Relaxed surfaces of HfNi5 (F-43m)

Miller indices refer to the conventional cell with roughly a = 6.6 Å. A slab's termination, or an adsorbate's site, needn't be the most stable one. Unless it was free, the lattice is the bulk crystal's, which may come from another functional.

A (111) slab (3 Hf and 15 Ni atoms, net moment 4.7 μB), relaxed in r2SCAN with the first 6 atoms held:
18
Lattice="4.6798 0 0 -2.3399 4.0528 0 0 0 25.0353" pbc="T T F"
Ni 0 0 11.321
Ni 2.34 1.351 11.784
Hf 0 2.702 12.276
Ni 1.158 0.668 13.714
Ni 3.522 0.668 13.714
Ni 2.34 2.716 13.714
Ni 2.34 1.351 7.825
Ni 0 2.702 7.876
Hf 0 0 8.534
Ni -1.169 2.027 9.885
Ni 1.169 2.027 9.885
Ni 0 4.051 9.885
Ni 0 2.702 15.164
Ni 0 0 15.613
Hf 2.34 1.351 16.056
Ni 0 1.365 17.483
Ni -1.158 3.37 17.483
Ni 1.158 3.37 17.483

A (100) slab (8 Hf and 40 Ni atoms, net moment 14.2 μB), relaxed in r2SCAN:
48
Lattice="6.6182 0 0 0 6.6182 0 0 0 28.2364" pbc="T T F"
Ni 4.964 1.655 7.901
Ni 2.58 0.974 8.298
Ni 0.729 2.335 8.298
Ni 5.644 4.038 8.298
Ni 4.283 5.889 8.298
Hf 3.287 3.331 9.266
Hf 0.022 6.596 9.266
Ni 0.806 4.115 9.883
Ni 2.503 5.812 9.883
Ni 4.111 0.802 10.008
Ni 5.817 2.508 10.008
Ni 1.655 1.655 10.821
Ni 4.964 4.964 10.821
Ni 2.479 4.139 11.606
Ni 0.83 5.788 11.606
Ni 5.801 0.817 11.662
Ni 4.126 2.492 11.662
Hf 0.002 3.311 12.481
Hf 3.307 6.616 12.481
Ni 0.841 0.798 13.276
Ni 2.468 2.511 13.276
Ni 4.107 4.15 13.276
Ni 5.82 5.778 13.276
Ni 4.964 1.655 14.127
Ni 1.655 4.964 14.109
Ni 2.511 0.841 14.96
Ni 0.798 2.468 14.96
Ni 5.778 4.107 14.96
Ni 4.15 5.82 14.96
Hf 6.616 0.002 15.755
Hf 3.311 3.307 15.755
Ni 4.139 0.83 16.631
Ni 5.788 2.479 16.631
Ni 0.817 4.126 16.574
Ni 2.492 5.801 16.574
Ni 1.655 1.655 17.415
Ni 4.964 4.964 17.415
Ni 2.508 4.111 18.229
Ni 0.802 5.817 18.229
Ni 5.812 0.806 18.354
Ni 4.115 2.503 18.354
Hf 3.331 0.022 18.971
Hf 6.596 3.287 18.971
Ni 0.974 0.729 19.938
Ni 2.335 2.58 19.938
Ni 4.038 4.283 19.938
Ni 5.889 5.644 19.938
Ni 1.655 4.964 20.335

A (110) slab (5 Hf and 25 Ni atoms, net moment 8.1 μB), relaxed in r2SCAN with the first 12 atoms held:
30
Lattice="4.6798 0 0 0 6.6182 0 0 0 25.5419" pbc="T T F"
Hf 0 0 11.022
Ni 2.34 1.655 11.022
Ni 1.158 4.128 11.022
Ni 3.522 4.128 11.022
Ni 0 2.491 12.18
Ni 2.34 5.8 12.204
Ni 1.182 0.819 13.362
Ni 3.497 0.819 13.362
Hf 2.34 3.309 13.362
Ni 0 4.964 13.362
Ni 0 2.491 14.544
Ni 2.34 5.8 14.52
Ni 0 2.835 7.576
Ni 2.34 5.484 7.584
Ni 1.153 0.786 8.552
Ni 3.527 0.786 8.552
Hf 2.34 3.269 8.84
Ni 0 5.009 8.757
Ni 2.34 5.852 9.811
Ni 0 2.43 9.85
Hf 0 0.038 15.637
Ni 2.34 1.663 15.677
Ni 1.158 4.122 15.674
Ni 3.522 4.122 15.674
Ni 0 2.513 16.977
Ni 2.34 5.745 16.978
Ni 0 5.073 17.669
Hf 2.34 3.286 17.805
Ni 1.158 0.77 17.979
Ni 3.521 0.77 17.979

A (311) slab (6 Hf and 30 Ni atoms, net moment 10.3 μB), relaxed in r2SCAN with the first 12 atoms held:
36
Lattice="4.6798 0 0 -2.3399 7.7606 0 0 0 26.2271" pbc="T T F"
Ni 2.34 0.72 11.491
Hf 0 4.233 12.242
Ni 2.34 2.815 12.478
Ni -1.182 6.699 12.499
Ni 1.182 6.699 12.499
Ni 0 1.411 12.741
Ni 2.34 4.953 13.486
Hf 2.34 0.706 14.237
Ni 1.158 3.171 14.495
Ni 3.522 3.171 14.495
Ni 2.34 7.048 14.474
Ni 0 5.644 14.736
Ni 0 0.052 7.598
Ni 0 2.065 8.476
Hf 2.34 3.547 8.459
Ni -1.179 6.065 8.496
Ni 1.179 6.065 8.496
Ni 2.34 0.715 8.818
Ni 0 4.264 9.433
Hf 0 0.004 10.278
Ni 1.177 2.478 10.492
Ni 3.503 2.478 10.492
Ni 0 6.336 10.468
Ni 2.34 4.939 10.752
Ni 0 1.425 15.485
Hf 2.34 4.923 16.182
Ni 0 3.593 16.47
Ni -1.14 7.374 16.514
Ni 1.14 7.374 16.514
Ni 2.34 2.138 16.783
Ni 0 5.665 17.722
Hf 0 1.42 18.037
Ni 2.34 6.359 18.419
Ni 2.34 0.14 18.492
Ni 1.22 3.8 18.452
Ni 3.46 3.8 18.452

A (211) slab (8 Hf and 40 Ni atoms, net moment 13.9 μB), relaxed in r2SCAN with the first 18 atoms held:
48
Lattice="4.6798 0 0 0 11.4631 0 0 0 25.1534" pbc="T T F"
Ni 1.158 10.025 10.899
Ni 3.522 10.025 10.899
Ni 0 0.955 11.567
Ni 2.34 2.383 11.553
Hf 0 3.821 11.567
Ni 0 8.135 11.567
Ni 1.182 6.204 12.25
Ni 3.497 6.204 12.25
Hf 2.34 0 12.918
Ni 2.34 4.314 12.918
Ni 2.34 8.597 12.918
Ni 0 10.025 12.904
Ni 1.158 2.383 13.601
Ni 3.522 2.383 13.601
Ni 0 0.493 14.269
Ni 0 4.776 14.269
Ni 2.34 6.204 14.255
Hf 0 7.642 14.269
Ni 0 2.201 7.488
Ni 2.34 8.191 7.65
Ni 2.34 1.086 7.848
Hf 2.34 3.843 7.754
Ni 1.177 6.293 8.19
Ni 3.503 6.293 8.19
Ni 0 4.324 8.776
Ni 2.34 10.095 8.772
Ni 0 8.578 8.968
Hf 0 11.453 8.956
Ni 1.163 2.412 9.555
Ni 3.516 2.412 9.555
Ni 2.34 0.499 10.248
Ni 2.34 4.783 10.23
Ni 0 6.184 10.184
Hf 2.34 7.651 10.249
Ni 1.199 9.992 14.959
Ni 3.481 9.992 14.959
Ni 2.34 0.942 15.635
Ni 0 2.393 15.602
Hf 2.34 3.787 15.59
Ni 2.34 8.115 15.854
Ni 1.134 6.153 16.274
Ni 3.546 6.153 16.274
Ni 0 8.638 16.675
Hf 0 11.448 16.785
Ni 0 4.208 16.984
Ni 2.34 10.16 17.006
Ni 1.205 2.206 17.579
Ni 3.475 2.206 17.579

A (331) slab (7 Hf and 35 Ni atoms, net moment 11.9 μB), relaxed in r2SCAN with the first 16 atoms held:
42
Lattice="4.6798 0 0 2.3399 10.1994 0 0 0 25.4285" pbc="T T F"
Hf 2.34 3.758 10.716
Ni 1.182 1.334 11.288
Ni 3.497 1.334 11.288
Ni 2.34 6.447 11.272
Ni 2.34 9.126 11.855
Ni 4.68 3.232 12.055
Hf 4.68 7.515 12.235
Ni 2.34 0.006 12.79
Ni 3.522 5.091 12.806
Ni 5.837 5.091 12.806
Ni 2.34 2.684 13.373
Ni 2.34 6.99 13.573
Hf 4.68 1.074 13.753
Ni 4.68 3.763 14.308
Ni 3.497 8.849 14.324
Ni 5.862 8.849 14.324
Ni 4.679 1.819 7.631
Hf 4.68 6.239 8.04
Ni 1.191 3.858 8.192
Ni 3.489 3.858 8.192
Ni 4.68 9.381 8.226
Ni 2.34 1.624 8.905
Ni 2.34 5.783 8.976
Hf 2.34 10.154 9.346
Ni 4.68 2.672 9.731
Ni 3.509 7.754 9.7
Ni 5.851 7.754 9.7
Ni 4.68 5.351 10.41
Ni 4.68 9.634 10.54
Ni 4.68 6.428 14.892
Ni 2.34 0.573 15.087
Hf 2.34 4.859 15.158
Ni 1.166 2.375 15.935
Ni 3.514 2.375 15.935
Ni 2.34 7.603 15.932
Ni 4.68 0.029 16.229
Hf 4.68 8.586 16.629
Ni 4.68 4.287 16.668
Ni 2.34 0.886 17.337
Ni 3.507 6.137 17.282
Ni 5.853 6.137 17.282
Ni 2.34 3.926 17.446
